Relaxed point defects in BaTiSe3 (Pnma)

Each is one defect in a periodic cell, named by the atoms that it adds and removes. Nearby atoms may have rearranged, and its site needn't be the most stable one. Unless it was free, the lattice is the bulk crystal's, which may come from another functional.

Se in place of one Ba atom (Ba11Se37Ti12, charge +1, atomic moments summing to 0.9 μB), loosely relaxed in r2SCAN+rVV10:
60
Lattice="8.9046 -3.8948 0 0 11.6845 0 0 3.8948 14.7011" pbc="T T T"
Se 5.915 8.867 0.023
Se 5.948 0.847 0.07
Ti 1.38 0.882 0.936
Ti 1.482 4.748 0.911
Ti 1.474 8.671 0.932
Se 8.722 -0.989 1.518
Se 8.673 2.778 1.515
Se 8.644 6.925 1.559
Ba 5.139 2.932 2.439
Ba 5.026 -1.002 2.528
Ba 5.132 6.826 2.46
Se 2.57 0.989 3.067
Se 2.586 4.881 3.078
Se 2.485 8.715 3.139
Se 6.941 0.964 4.294
Se 6.989 4.867 4.305
Se 6.955 8.76 4.322
Ba 0.626 2.94 4.781
Ba 0.627 10.744 4.81
Ba 0.634 6.768 4.876
Se 4.295 2.921 5.733
Se 4.237 6.797 5.845
Se 4.28 10.68 5.769
Ti 5.996 0.915 6.532
Ti 5.903 4.876 6.473
Ti 5.856 8.62 6.484
Se 1.62 12.672 7.302
Se 7.374 -0.971 7.369
Se 7.369 2.914 7.376
Se 1.653 4.832 7.415
Se 7.361 6.789 7.388
Se 1.599 8.821 7.451
Ti 3.262 2.914 7.943
Ti 3.207 10.825 7.958
Ti 3.097 6.854 8.321
Se 4.703 0.983 8.865
Se 4.718 4.844 8.873
Se 4.729 8.809 8.861
Ba 8.296 1.003 9.911
Ba 8.103 8.759 9.935
Ba 8.214 4.832 9.956
Se 1.929 2.847 10.298
Se 1.916 10.754 10.313
Se 2.034 6.82 10.475
Se 6.387 2.841 11.628
Se 6.406 10.88 11.627
Se 6.354 6.747 11.705
Se 2.332 12.647 11.72
Ba 3.868 4.671 12.238
Ba 3.95 8.939 12.207
Se 0.324 8.668 13.141
Se 0.329 4.939 13.182
Se 8.695 8.778 13.543
Ti 7.476 2.902 13.765
Ti 7.512 6.364 13.848
Ti 7.416 11.144 13.802
Se 2.963 6.858 14.634
Se 6.365 8.781 14.597
Se 2.819 10.766 14.645
Se 2.757 2.812 14.655

Se in place of one Ti atom (Ba12Se37Ti11, charge -1, atomic moments summing to 0.8 μB), relaxed in r2SCAN+rVV10:
60
Lattice="8.9046 -3.8948 0 0 11.6845 0 0 3.8948 14.7011" pbc="T T T"
Se 2.919 -1.084 0.021
Se 6.051 0.941 0.025
Se 2.984 3.037 0.016
Se 6.01 8.783 0.005
Se 6.042 4.89 0.072
Se 1.445 0.97 0.909
Ti 1.456 4.937 0.884
Ti 1.448 8.679 0.854
Se 8.663 6.757 1.436
Se 8.697 -0.896 1.469
Se 8.639 2.906 1.51
Ba 5.075 -0.983 2.519
Ba 5.097 2.933 2.496
Ba 5.035 6.84 2.493
Se 2.548 0.974 3.129
Se 2.519 4.892 3.103
Se 2.507 8.754 3.084
Se 6.937 0.976 4.288
Se 6.926 4.896 4.295
Se 6.949 8.759 4.294
Ba 0.598 2.943 4.813
Ba 0.593 6.83 4.806
Ba 0.596 10.698 4.817
Se 4.23 2.922 5.844
Se 4.237 6.832 5.844
Se 4.231 10.72 5.834
Ti 5.883 1 6.478
Ti 5.846 4.904 6.47
Ti 5.853 8.795 6.468
Se 1.542 4.876 7.321
Se 1.54 8.755 7.327
Se 1.54 12.659 7.314
Se 7.338 -0.959 7.377
Se 7.328 2.924 7.379
Se 7.325 6.819 7.389
Ti 3.025 2.898 8.228
Ti 3.017 6.784 8.229
Ti 3.015 10.685 8.211
Se 4.642 0.973 8.843
Se 4.651 8.765 8.845
Se 4.644 4.864 8.861
Ba 8.281 0.982 9.886
Ba 8.268 4.869 9.887
Ba 8.265 8.759 9.883
Se 1.939 2.931 10.4
Se 1.959 6.817 10.416
Se 1.946 10.714 10.389
Se 6.375 2.93 11.619
Se 6.382 10.717 11.61
Se 6.367 6.806 11.674
Ba 3.854 8.782 12.178
Ba 3.831 12.665 12.168
Ba 3.802 4.852 12.277
Se 0.248 8.778 13.148
Se 0.216 12.63 13.141
Se 0.174 4.859 13.153
Ti 7.457 2.885 13.825
Ti 7.587 6.752 13.818
Ti 7.484 10.667 13.802
Se 2.914 10.711 14.628

Ba in place of one Se atom (Ba13Se35Ti12, charge +2), loosely relaxed in r2SCAN+rVV10:
60
Lattice="8.9046 -3.8948 0 0 11.6845 0 0 3.8948 14.7011" pbc="T T T"
Se 5.779 0.82 0.122
Se 5.897 8.944 0.111
Ti 1.394 1.139 0.845
Ti 1.385 4.786 0.856
Ti 1.636 8.745 1.19
Se 8.707 3.013 1.384
Se 8.744 6.762 1.438
Se 8.631 -0.932 1.561
Ba 4.977 2.969 2.497
Ba 5.12 6.786 2.472
Ba 5.03 -0.954 2.661
Se 2.46 0.966 3.011
Se 2.478 4.942 3.017
Se 2.608 8.738 3.297
Se 6.936 1.044 4.239
Se 6.936 4.835 4.253
Se 6.924 8.75 4.294
Ba 0.611 2.957 4.794
Ba 0.536 10.734 4.837
Ba 0.569 6.803 4.883
Se 4.177 2.918 5.826
Se 4.164 6.733 5.797
Se 4.225 10.712 5.87
Ti 5.918 0.969 6.439
Ti 5.866 4.733 6.424
Ti 5.669 8.588 6.39
Se 7.332 -0.841 7.272
Se 7.242 6.724 7.28
Se 1.575 8.783 7.326
Se 1.609 12.659 7.261
Se 7.322 2.934 7.38
Se 1.583 4.871 7.353
Ti 3.094 2.854 8.23
Ti 3.006 10.669 8.172
Ti 3.038 6.713 8.262
Se 4.696 0.973 8.829
Se 4.698 8.783 8.833
Se 4.673 4.838 8.879
Ba 8.085 8.77 9.368
Ba 8.374 1.012 9.885
Ba 8.335 4.898 9.857
Se 1.906 2.786 10.449
Se 2.007 6.876 10.447
Se 1.929 10.794 10.437
Se 6.493 3.013 11.642
Se 6.605 6.896 11.727
Se 6.747 10.603 11.743
Ba 4.238 12.622 12.019
Ba 3.832 4.848 12.131
Ba 3.953 8.802 12.211
Ba 0.484 12.563 12.742
Se 0.254 4.951 13.203
Se 0.206 8.821 13.21
Ti 7.542 2.954 13.856
Ti 7.221 6.413 14.061
Ti 7.375 11.163 14.086
Se 2.762 2.773 14.574
Se 2.887 6.859 14.601
Se 6.269 8.793 14.64
Se 2.811 10.849 14.596

Ba in place of one Se atom (Ba13Se35Ti12, charge +4), loosely relaxed in r2SCAN+rVV10:
60
Lattice="8.9046 -3.8948 0 0 11.6845 0 0 3.8948 14.7011" pbc="T T T"
Se 5.8 0.801 0.097
Se 5.902 8.957 0.082
Ti 1.412 1.126 0.905
Ti 1.425 4.861 0.904
Ti 1.63 8.764 1.192
Se 8.716 3.028 1.36
Se 8.741 6.765 1.417
Se 8.672 -0.929 1.532
Ba 4.952 2.958 2.574
Ba 5.095 6.791 2.563
Ba 5.029 -0.951 2.707
Se 2.43 0.952 3.049
Se 2.44 4.946 3.058
Se 2.572 8.748 3.297
Se 6.929 1.043 4.244
Se 6.927 4.829 4.262
Se 6.918 8.755 4.302
Ba 0.578 2.954 4.844
Ba 0.546 6.808 4.937
Ba 0.508 10.724 4.889
Se 4.159 2.92 5.84
Se 4.151 6.746 5.815
Se 4.212 10.71 5.877
Ti 5.903 0.981 6.447
Ti 5.846 4.751 6.432
Ti 5.667 8.608 6.404
Se 7.306 -0.851 7.276
Se 7.224 6.725 7.288
Se 1.578 8.781 7.348
Se 1.617 12.657 7.281
Se 7.295 2.935 7.388
Se 1.588 4.869 7.373
Ti 3.086 2.857 8.236
Ti 3.009 10.661 8.172
Ti 3.036 6.714 8.284
Se 4.692 0.969 8.831
Se 4.67 4.841 8.893
Se 4.696 8.78 8.852
Ba 8.102 8.77 9.363
Ba 8.334 4.9 9.828
Ba 8.366 0.996 9.852
Se 1.901 2.79 10.466
Se 1.976 6.865 10.461
Se 1.925 10.776 10.451
Se 6.508 3.013 11.652
Se 6.611 6.911 11.751
Se 6.752 10.574 11.774
Ba 4.226 12.615 11.977
Ba 3.816 4.848 12.105
Ba 3.921 8.789 12.17
Ba 0.525 12.555 12.715
Se 0.191 4.884 13.252
Se 0.141 8.852 13.264
Ti 7.605 2.968 13.787
Ti 7.147 6.49 14.075
Ti 7.289 11.088 14.104
Se 2.789 2.783 14.594
Se 2.869 6.863 14.631
Se 2.838 10.839 14.608
Se 6.194 8.78 14.697

Ba in place of one Se atom (Ba13Se35Ti12, charge +3, atomic moments summing to 0.9 μB), loosely relaxed in r2SCAN+rVV10:
60
Lattice="8.9046 -3.8948 0 0 11.6845 0 0 3.8948 14.7011" pbc="T T T"
Se 5.775 0.817 0.115
Se 5.889 8.947 0.104
Ti 1.385 1.115 0.892
Ti 1.406 4.859 0.888
Ti 1.618 8.769 1.21
Se 8.708 3.024 1.395
Se 8.662 -0.927 1.547
Se 8.727 6.773 1.458
Ba 4.965 2.966 2.538
Ba 5.109 6.791 2.526
Ba 5.024 -0.958 2.69
Se 2.45 0.964 3.037
Se 2.458 4.948 3.044
Se 2.585 8.744 3.31
Se 6.929 1.043 4.241
Se 6.926 4.83 4.266
Se 6.919 8.754 4.305
Ba 0.592 2.961 4.824
Ba 0.551 6.799 4.918
Ba 0.519 10.733 4.87
Se 4.16 2.918 5.837
Se 4.149 6.736 5.809
Se 4.215 10.708 5.881
Ti 5.906 0.973 6.445
Ti 5.849 4.733 6.438
Ti 5.659 8.588 6.4
Se 7.317 -0.84 7.279
Se 7.227 6.722 7.29
Se 1.568 8.782 7.344
Se 1.604 12.658 7.275
Se 7.304 2.935 7.393
Se 1.579 4.871 7.368
Ti 3.083 2.855 8.238
Ti 2.999 10.667 8.183
Ti 3.03 6.714 8.276
Se 4.688 0.971 8.828
Se 4.692 8.78 8.843
Se 4.663 4.838 8.889
Ba 8.091 8.772 9.388
Ba 8.373 0.987 9.884
Ba 8.334 4.916 9.855
Se 1.926 10.788 10.448
Se 1.907 2.786 10.46
Se 1.991 6.872 10.459
Se 6.499 3.009 11.637
Se 6.584 6.893 11.743
Se 6.73 10.591 11.755
Ba 4.224 12.612 12
Ba 3.81 4.84 12.125
Ba 3.932 8.812 12.194
Ba 0.49 12.563 12.717
Se 0.236 4.886 13.237
Se 0.188 8.858 13.236
Ti 7.552 2.955 13.829
Ti 7.195 6.431 14.063
Ti 7.323 11.131 14.094
Se 2.776 2.766 14.598
Se 2.854 6.868 14.629
Se 2.821 10.85 14.623
Se 6.253 8.784 14.664

Ti in place of one Se atom (Ba12Se35Ti13, charge +2), relaxed in r2SCAN+rVV10:
60
Lattice="8.9046 -3.8948 0 0 11.6845 0 0 3.8948 14.7011" pbc="T T T"
Se 5.99 4.868 0
Se 6.011 8.8 0.012
Ti 1.367 0.946 0.858
Ti 1.373 4.799 0.867
Ti 1.373 8.707 0.875
Se 8.643 -0.962 1.487
Se 8.628 2.911 1.481
Se 8.632 6.811 1.508
Ba 4.974 -0.959 2.46
Ba 4.992 2.938 2.458
Ba 5.032 6.837 2.468
Se 2.447 0.987 3.049
Se 2.469 4.891 3.042
Se 2.453 8.75 3.053
Se 6.762 0.956 4.326
Se 6.808 4.874 4.312
Se 6.857 8.843 4.283
Ba 0.542 2.974 4.729
Ba 0.426 6.818 4.677
Ba 0.536 10.705 4.674
Se 4.264 6.861 5.802
Se 3.78 2.493 6.137
Se 4.032 10.836 6.093
Ti 5.867 8.735 6.48
Ti 5.988 0.889 6.597
Ti 6.013 5.213 6.561
Se 1.416 8.608 7.149
Se 1.429 5.101 7.165
Se 7.181 2.977 7.337
Se 7.562 6.961 7.334
Se 7.458 -1.037 7.358
Ti 3.14 3.749 8.107
Ti 3.078 0.943 8.16
Ti 3.056 6.862 8.151
Ti 3.128 9.89 8.195
Se 4.898 5.15 8.916
Se 4.913 8.513 8.965
Se 5.135 0.788 9.121
Ba 8.359 0.972 9.88
Se 2.013 2.665 9.944
Ba 8.316 4.887 9.877
Ba 8.072 8.78 10.02
Se 1.954 10.94 10.021
Se 1.965 6.842 10.376
Se 6.389 2.939 11.606
Se 6.317 6.772 11.682
Se 6.335 10.746 11.712
Ba 3.763 4.832 12.167
Ba 3.764 8.796 12.201
Ba 3.805 12.674 12.248
Se 0.206 4.852 13.167
Se 0.214 8.788 13.156
Se 0.207 12.66 13.161
Ti 7.447 2.878 13.784
Ti 7.46 6.752 13.827
Ti 7.482 10.646 13.849
Se 2.821 2.932 14.672
Se 5.982 4.854 14.688
Se 2.839 6.81 14.657
Se 2.84 10.727 14.675

Ti in place of one Se atom (Ba12Se35Ti13, charge +4, atomic moments summing to 1.7 μB), relaxed in r2SCAN+rVV10:
60
Lattice="8.9046 -3.8948 0 0 11.6845 0 0 3.8948 14.7011" pbc="T T T"
Se 6.012 0.956 0.023
Se 2.803 2.873 0.031
Se 6.011 4.925 0.001
Se 2.82 6.826 0.038
Se 2.797 -0.95 0.063
Ti 1.198 0.948 0.616
Ti 1.374 4.85 0.9
Ti 1.375 8.74 0.958
Se 8.628 -0.994 1.539
Se 8.643 6.84 1.55
Se 8.6 2.901 1.553
Ba 5.048 3.011 2.332
Ba 5.057 -1.051 2.402
Ba 5.062 6.828 2.527
Se 2.457 4.912 3.059
Se 2.466 8.743 3.117
Se 2.611 0.984 3.426
Se 6.887 4.817 4.344
Se 6.977 8.789 4.313
Se 6.478 1.02 4.478
Ba 0.505 3.04 4.734
Ba 0.507 6.812 4.796
Ba 0.514 10.643 4.782
Ti 4.082 1.071 5.371
Se 3.969 3.462 5.723
Se 4.176 10.3 5.817
Se 4.267 6.843 5.88
Ti 5.893 5.062 6.516
Ti 5.975 8.596 6.493
Ti 6.26 0.784 6.911
Se 1.481 5.01 7.341
Se 1.507 8.663 7.311
Se 7.48 6.804 7.429
Se 7.551 -1.187 7.475
Se 7.234 2.894 7.531
Se 3.99 0.995 8.033
Ti 3.141 3.47 8.215
Ti 3.179 10.167 8.237
Ti 3.005 6.819 8.317
Se 4.804 5.027 8.951
Se 4.832 8.606 8.969
Ba 8.449 0.954 9.982
Ba 8.361 4.848 9.977
Ba 8.262 8.727 10.062
Se 2.039 2.833 10.254
Se 2.041 10.77 10.26
Se 1.998 6.829 10.52
Se 6.393 2.877 11.62
Se 6.381 10.771 11.616
Se 6.373 6.789 11.723
Ba 3.83 4.827 12.231
Ba 3.823 8.791 12.25
Ba 3.789 12.642 12.277
Se 0.196 4.869 13.156
Se 0.219 8.778 13.207
Se 0.223 12.677 13.225
Ti 7.393 3.021 13.82
Ti 7.59 6.863 13.813
Ti 7.373 10.7 13.825
Se 6.003 12.645 14.694

Ti in place of one Se atom (Ba12Se35Ti13, charge +6), loosely relaxed in r2SCAN+rVV10:
60
Lattice="8.9046 -3.8948 0 0 11.6845 0 0 3.8948 14.7011" pbc="T T T"
Se 5.942 4.867 0.019
Se 5.86 8.759 0.002
Ti 1.349 0.983 0.889
Ti 1.33 4.689 0.895
Ti 1.339 8.935 0.902
Se 8.543 -0.976 1.456
Se 8.571 6.82 1.455
Se 8.653 2.92 1.696
Ba 4.984 -0.919 2.481
Ba 4.906 2.918 2.608
Ba 5.056 6.799 2.621
Se 2.364 0.964 3.025
Se 2.394 4.921 2.983
Se 2.44 8.741 2.969
Se 6.903 0.982 4.228
Se 6.904 8.804 4.223
Se 6.903 4.823 4.272
Ba 0.508 10.706 4.83
Ba 0.553 2.946 4.863
Ba 0.576 6.827 4.958
Se 4.216 10.705 5.708
Se 4.156 2.914 5.844
Se 4.169 6.81 5.819
Ti 5.925 1.006 6.435
Ti 5.729 4.821 6.385
Ti 5.881 8.658 6.42
Se 7.286 -0.958 7.298
Se 7.266 2.921 7.35
Se 7.27 6.805 7.307
Se 1.617 12.617 7.327
Se 1.586 4.862 7.354
Se 1.587 8.817 7.368
Ti 3.219 10.713 7.867
Ti 3.011 2.917 8.245
Ti 3.005 6.788 8.246
Se 4.672 0.948 8.818
Se 4.696 8.769 8.829
Se 4.676 4.91 8.899
Ba 8.275 8.774 9.637
Ba 8.235 4.864 9.657
Ba 8.255 0.973 9.801
Se 1.857 2.835 10.397
Se 1.871 6.89 10.407
Se 1.959 10.649 10.563
Se 6.427 3.096 11.643
Se 6.432 10.616 11.607
Ba 4.079 8.568 12.026
Ba 4.047 12.745 11.978
Ba 3.596 4.804 12.07
Ti 1.24 10.689 12.777
Se 0.094 4.861 13.148
Se 8.835 4.909 13.193
Se 8.857 8.72 13.172
Ti 7.373 2.731 13.811
Ti 7.33 10.876 13.826
Ti 7.413 6.827 14.408
Se 2.858 10.682 14.524
Se 2.748 2.917 14.578
Se 5.876 4.961 14.617
Se 2.751 6.806 14.596

Ti in place of one Se atom (Ba12Se35Ti13, charge +3, atomic moments summing to 0.8 μB), loosely relaxed in r2SCAN+rVV10:
60
Lattice="8.9046 -3.8948 0 0 11.6845 0 0 3.8948 14.7011" pbc="T T T"
Se 6.012 0.959 0.029
Se 2.81 2.883 0.034
Se 6.01 4.928 0.01
Se 2.819 6.823 0.024
Se 2.792 -0.965 0.05
Ti 1.209 0.935 0.638
Ti 1.361 4.834 0.896
Ti 1.387 8.722 0.964
Se 8.621 -0.999 1.532
Se 8.598 2.901 1.542
Se 8.651 6.838 1.544
Ba 5.04 -1.056 2.431
Ba 5.04 3.031 2.356
Ba 5.061 6.842 2.556
Se 2.441 4.944 3.043
Se 2.463 8.733 3.134
Se 2.601 0.979 3.402
Se 6.888 4.835 4.339
Se 6.995 8.78 4.291
Se 6.487 1.036 4.456
Ba 0.516 3.047 4.732
Ba 0.462 6.814 4.828
Ba 0.521 10.661 4.793
Ti 4.086 1.134 5.392
Se 3.935 3.504 5.708
Se 4.267 6.866 5.884
Se 4.289 10.358 5.869
Ti 5.895 5.103 6.532
Ti 6.018 8.616 6.506
Ti 6.204 0.629 6.867
Se 1.476 5.031 7.346
Se 1.534 8.685 7.305
Se 7.646 -1.247 7.475
Se 7.134 2.814 7.505
Se 7.522 6.787 7.456
Se 3.958 1.009 8.043
Ti 3.141 3.486 8.207
Ti 3.203 10.175 8.247
Ti 3.02 6.816 8.296
Se 4.805 5.034 8.964
Se 4.843 8.595 8.985
Ba 8.429 0.949 9.948
Ba 8.338 4.838 9.938
Ba 8.271 8.69 10.058
Se 2.027 2.848 10.262
Se 2.034 10.741 10.272
Se 1.984 6.825 10.503
Se 6.393 2.872 11.627
Se 6.379 10.77 11.617
Se 6.364 6.778 11.724
Ba 3.821 4.807 12.221
Ba 3.82 8.786 12.225
Ba 3.785 12.666 12.251
Se 0.199 4.871 13.164
Se 0.205 8.774 13.196
Se 0.221 12.681 13.232
Ti 7.391 3.028 13.826
Ti 7.593 6.875 13.809
Ti 7.374 10.714 13.829
Se 6.001 12.643 14.699

Ti in place of one Se atom (Ba12Se35Ti13, charge +5, atomic moments summing to 0.9 μB), loosely relaxed in r2SCAN+rVV10:
60
Lattice="8.9046 -3.8948 0 0 11.6845 0 0 3.8948 14.7011" pbc="T T T"
Se 5.959 4.845 0.01
Se 5.818 8.756 0.043
Ti 1.337 0.985 0.868
Ti 1.323 4.689 0.889
Ti 1.331 8.94 0.899
Se 8.543 -0.985 1.463
Se 8.566 6.831 1.47
Se 8.662 2.919 1.707
Ba 4.987 -0.922 2.457
Ba 4.91 2.924 2.582
Ba 5.059 6.798 2.583
Se 2.373 0.968 3.009
Se 2.397 4.922 2.984
Se 2.446 8.738 2.97
Se 6.9 0.985 4.231
Se 6.896 8.8 4.231
Se 6.907 4.826 4.276
Ba 0.552 2.937 4.846
Ba 0.517 10.715 4.814
Ba 0.579 6.83 4.948
Se 4.217 10.703 5.706
Se 4.162 2.916 5.838
Se 4.172 6.807 5.813
Ti 5.931 0.997 6.443
Ti 5.729 4.814 6.388
Ti 5.874 8.646 6.427
Se 7.294 -0.958 7.302
Se 1.576 4.862 7.348
Se 7.277 6.806 7.315
Se 1.604 12.62 7.322
Se 7.27 2.919 7.352
Se 1.579 8.815 7.359
Ti 3.212 10.718 7.862
Ti 3.003 2.92 8.241
Ti 3.003 6.792 8.244
Se 4.66 0.947 8.811
Se 4.688 8.769 8.825
Se 4.669 4.907 8.893
Ba 8.236 4.857 9.685
Ba 8.275 8.781 9.665
Ba 8.245 0.978 9.831
Se 1.865 2.839 10.392
Se 1.885 6.886 10.402
Se 1.949 10.652 10.558
Se 6.409 3.098 11.635
Se 6.426 10.618 11.601
Ba 4.079 8.583 12.048
Ba 4.054 12.735 11.993
Ba 3.595 4.805 12.095
Ti 1.224 10.688 12.779
Se 0.183 4.871 13.118
Se 8.829 4.901 13.195
Se 8.85 8.718 13.175
Ti 7.372 2.651 13.818
Ti 7.365 10.964 13.832
Ti 7.416 6.819 14.416
Se 2.843 10.677 14.526
Se 2.746 2.905 14.583
Se 5.878 4.973 14.615
Se 2.755 6.822 14.6

Ti in place of one Ba atom (Ba11Se36Ti13, charge +2), relaxed in r2SCAN+rVV10:
60
Lattice="8.9046 -3.8948 0 0 11.6845 0 0 3.8948 14.7011" pbc="T T T"
Se 6.042 1.01 0.105
Se 6.091 4.834 0.114
Se 6.376 8.717 0.434
Ti 1.305 1.367 0.836
Ti 1.596 5.036 0.799
Ti 1.572 8.686 0.781
Se 8.821 2.907 1.383
Se 0.054 10.686 1.428
Se 8.717 -0.748 1.553
Ba 4.997 -0.96 2.607
Ba 5.034 2.905 2.61
Ba 5.043 6.781 2.652
Se 2.423 0.975 2.933
Se 2.461 4.885 3.01
Se 2.47 8.755 2.997
Se 6.936 0.968 4.297
Se 6.951 4.851 4.297
Se 6.942 8.767 4.286
Ba 0.59 2.917 4.92
Ba 0.561 6.802 4.862
Ba 0.59 10.712 4.885
Se 4.143 2.93 5.833
Se 4.164 6.807 5.85
Se 4.139 10.708 5.84
Ti 5.739 1.048 6.463
Ti 5.821 4.912 6.482
Ti 5.786 8.845 6.455
Se 1.499 8.737 7.34
Se 1.491 12.647 7.336
Se 7.245 -0.971 7.366
Se 7.259 2.899 7.37
Se 1.494 4.87 7.356
Se 7.258 6.797 7.365
Ti 2.916 6.847 8.222
Ti 2.957 2.938 8.31
Ti 2.949 10.792 8.306
Se 4.61 8.769 8.84
Se 4.617 0.973 8.857
Se 4.612 4.841 8.871
Ba 8.213 0.928 9.844
Ba 8.213 4.836 9.817
Ba 8.134 8.762 9.807
Se 1.841 2.81 10.41
Se 1.843 6.786 10.415
Se 1.84 10.8 10.416
Se 6.332 6.772 11.65
Se 6.165 2.635 11.964
Ba 3.757 8.817 12.004
Se 6.195 10.889 11.952
Ba 3.711 4.749 12.094
Se 0.212 8.795 13.099
Se 0.22 12.578 13.095
Se 0.278 4.873 13.232
Ti 4.933 12.602 13.303
Ti 7.38 6.863 13.814
Ti 7.64 3.173 13.93
Ti 7.784 10.517 13.943
Se 3.217 2.429 14.289
Se 3.124 10.734 14.497
Se 2.942 6.864 14.618

Ti in place of one Ba atom (Ba11Se36Ti13, charge +1, atomic moments summing to 0.9 μB), relaxed in r2SCAN+rVV10:
60
Lattice="8.9046 -3.8948 0 0 11.6845 0 0 3.8948 14.7011" pbc="T T T"
Se 6.037 1.02 0.098
Se 6.097 4.851 0.109
Se 6.387 8.71 0.454
Ti 1.321 1.374 0.829
Ti 1.574 4.912 0.789
Ti 1.564 8.597 0.775
Se 8.8 2.921 1.398
Se 0.078 10.685 1.412
Se 8.679 -0.765 1.56
Ba 4.996 -0.958 2.582
Ba 5.038 2.909 2.589
Ba 5.028 6.773 2.638
Se 2.439 0.976 2.948
Se 2.472 4.872 3.022
Se 2.485 8.754 3.001
Se 6.929 0.964 4.308
Se 6.948 4.855 4.304
Se 6.935 8.765 4.294
Ba 0.572 6.802 4.829
Ba 0.598 2.915 4.896
Ba 0.599 10.712 4.854
Se 4.149 2.931 5.834
Se 4.144 10.71 5.836
Se 4.173 6.812 5.854
Ti 5.741 1.059 6.468
Ti 5.825 4.923 6.486
Ti 5.786 8.856 6.459
Se 1.489 4.873 7.346
Se 1.49 8.737 7.331
Se 1.482 12.649 7.325
Se 7.252 -0.971 7.374
Se 7.266 2.899 7.375
Se 7.271 6.795 7.369
Ti 2.91 6.861 8.218
Ti 2.954 2.95 8.301
Ti 2.946 10.81 8.292
Se 4.601 8.773 8.84
Se 4.611 0.978 8.858
Se 4.607 4.84 8.87
Ba 8.204 4.831 9.842
Ba 8.124 8.766 9.832
Ba 8.205 0.931 9.863
Se 1.837 2.819 10.396
Se 1.849 6.791 10.411
Se 1.834 10.792 10.399
Se 6.333 6.772 11.653
Se 6.146 2.627 11.974
Ba 3.77 8.822 12.021
Se 6.191 10.904 11.958
Ba 3.72 4.747 12.107
Se 0.22 8.794 13.106
Se 0.228 12.573 13.087
Se 0.28 4.889 13.22
Ti 4.889 12.603 13.364
Ti 7.398 6.879 13.837
Ti 7.622 3.176 13.941
Ti 7.805 10.533 13.943
Se 3.208 2.465 14.296
Se 3.128 10.765 14.476
Se 2.982 6.847 14.592
